Relaxed structures from a DFT study of an interstitial O2 molecule in amorphous In-Ga-Zn oxide (In:Ga:Zn = 2:1:1)

They can include metastable forms and reference structures, such as a clean host or a free molecule. Learned potentials proposed many of the starting structures, and made any amorphous part.

A periodic cell (Ga18In36O101Zn18, charge -2), relaxed in HSE06:
173
Lattice="12.999 0 0 0 12.999 0 0 0 12.999" pbc="T T T"
In 6.626 0.511 0.152
Zn 0.794 1.328 0.288
O 9.561 9.613 0.415
O 7.864 11.83 0.361
In 3.518 2.569 0.54
O 0.77 10.333 0.488
In 0.573 4.648 0.759
O 10.805 12.328 0.823
In 10.598 1.364 0.949
In 6.546 3.727 0.863
O 8.283 4.963 0.926
In 2.425 11.84 0.914
O 4.585 4.374 1.02
In 0.114 8.189 1.072
O 5.39 1.706 1.248
O 12.298 2.812 1.384
O 12.54 6.243 1.635
Ga 8.016 6.72 1.649
O 0.735 12.898 1.643
O 8.472 0.996 1.7
Zn 5.511 10.752 1.749
Zn 3.761 7.994 1.764
In 12.303 11.27 1.779
O 1.914 7.727 2.016
Ga 8.37 12.136 2.131
O 9.778 6.91 2.25
O 7.646 8.719 2.327
O 11.872 9.296 2.257
O 3.923 11.904 2.318
In 9.814 9.048 2.436
O 2.94 1.943 2.582
O 1.63 4.671 2.72
O 6.68 11.882 2.813
Zn 4.613 0.831 2.851
O 7.162 3.625 2.877
O 6.588 6.424 2.852
O 4.832 9.171 2.859
O 10.867 1.288 3.073
O 9.607 11.186 3.099
Ga 11.958 2.768 3.185
In 11.388 6.174 3.368
Ga 1.684 6.471 3.358
Zn 0.982 0.378 3.499
In 8.024 1.911 3.518
Ga 6.287 8.209 3.521
Ga 2.144 3.179 3.673
O 11.137 4.192 3.895
Zn 3.735 10.772 3.935
O 12.628 11.737 3.874
Ga 6.947 5.014 4.023
O 0.501 2.238 4.114
O 5.995 1.292 4.223
O 0.17 6.741 4.33
O 3.224 6.734 4.314
In 10.764 12.668 4.392
O 8.576 0.138 4.622
O 9.82 8.78 4.602
O 2.138 12.509 4.704
O 2.581 9.617 4.909
Zn 8.871 10.474 4.851
In 6.549 12.302 4.956
O 9.038 2.77 5.143
O 5.626 4.526 5.213
O 8.213 5.686 5.206
O 2.947 3.489 5.276
Zn 3.802 5.221 5.314
O 5.814 7.842 5.277
O 7.081 10.268 5.306
O 4.641 11.788 5.306
In 0.969 10.854 5.399
Zn 5.442 2.6 5.564
O 10.936 6.308 5.56
In 10.131 4.366 5.839
Zn 9.241 7.343 5.803
In 3.709 8.17 5.888
Zn 12.963 1.96 6.043
O 12.906 8.974 5.994
Zn 11.074 9.503 5.97
O 10.318 11.277 5.989
O 11.589 0.618 6.074
Ga 12.623 7.06 6.097
Ga 3.351 12.856 6.072
In 8.553 1.273 6.439
Zn 6.659 6.362 6.399
O 4.282 1.349 6.734
Ga 6.66 9.343 6.819
O 1.461 1.277 6.98
O 6.898 2.425 7.026
O 11.885 3.359 7.031
O 3.797 6.285 7.021
O 7.116 12.773 7.027
Zn 2.75 2.661 7.093
O 0.765 6.045 7.134
O 7.827 7.894 7.124
O 12.991 11.358 7.271
O 2.653 11.693 7.3
Ga 11.305 12.263 7.391
O 10.436 8.324 7.501
O 4.993 9.009 7.575
O 9.144 4.425 7.721
O 2.331 8.793 7.84
O 9.762 0.606 7.931
O 11.655 7.62 7.853
Zn 0.484 9.459 7.866
O 6.373 5.338 7.984
Ga 7.379 3.83 8.071
In 5.732 0.911 8.331
Zn 11.219 1.961 8.263
In 12.991 4.62 8.403
In 2.319 6.808 8.434
O 7.469 10.211 8.373
O 2.583 4.003 8.51
In 1.294 12.838 8.496
In 4.511 4.794 8.591
In 3.62 10.384 8.611
In 8.471 12.03 8.579
O 10.384 11.133 8.685
O 12.229 0.319 9.014
In 8.592 8.556 9.036
O 5.3 2.872 9.104
O 4.811 12.124 9.205
O 11.318 5.354 9.434
Zn 5.32 7.848 9.409
Ga 9.665 4.5 9.526
O 12.863 9.274 9.677
O 7.341 0.332 9.775
O 2.51 1.034 9.794
O 0.343 3.202 9.847
O 7.91 3.501 9.812
O 4.003 6.414 9.845
O 10.443 2.767 9.864
O 0.869 6.366 9.862
Ga 11.221 10.066 9.87
O 1.962 11.331 9.926
O 7.124 7.486 10.049
In 11.873 7.229 10.089
O 10.243 8.562 10.295
O 4.866 9.577 10.305
In 2.294 2.958 10.446
In 6.258 11.263 10.558
Ga 11.633 12.968 10.731
In 8.682 1.809 10.804
Zn 5.942 3.278 10.877
O 8.089 10.395 11.039
In 3.442 12.64 11.008
O 9.816 0.069 11.065
O 9.177 5.553 11.054
O 2.469 8.523 11.177
In 11.944 3.049 11.334
O 11.752 11.176 11.267
Ga 7.497 6.282 11.385
In 1.05 10.062 11.364
O 3.966 3.464 11.528
Ga 1.502 7.016 11.486
O 6.167 5.083 11.746
O 5.373 12.655 11.805
O 12.357 1.107 11.964
O 12.912 7.881 12.002
Ga 4.119 9.206 12.011
O 7.103 2.326 12.213
O 11.927 4.84 12.33
In 4.175 5.58 12.336
O 3.122 10.816 12.273
In 9.683 11.347 12.294
O 9.976 2.708 12.504
O 2.069 5.725 12.579
O 1.526 3.045 12.737
O 2.713 0.616 12.791
In 9.973 4.813 12.875
O 7.663 7.313 12.91
In 7.572 9.354 12.91
O 4.344 7.596 12.981
O 5.639 9.999 12.978
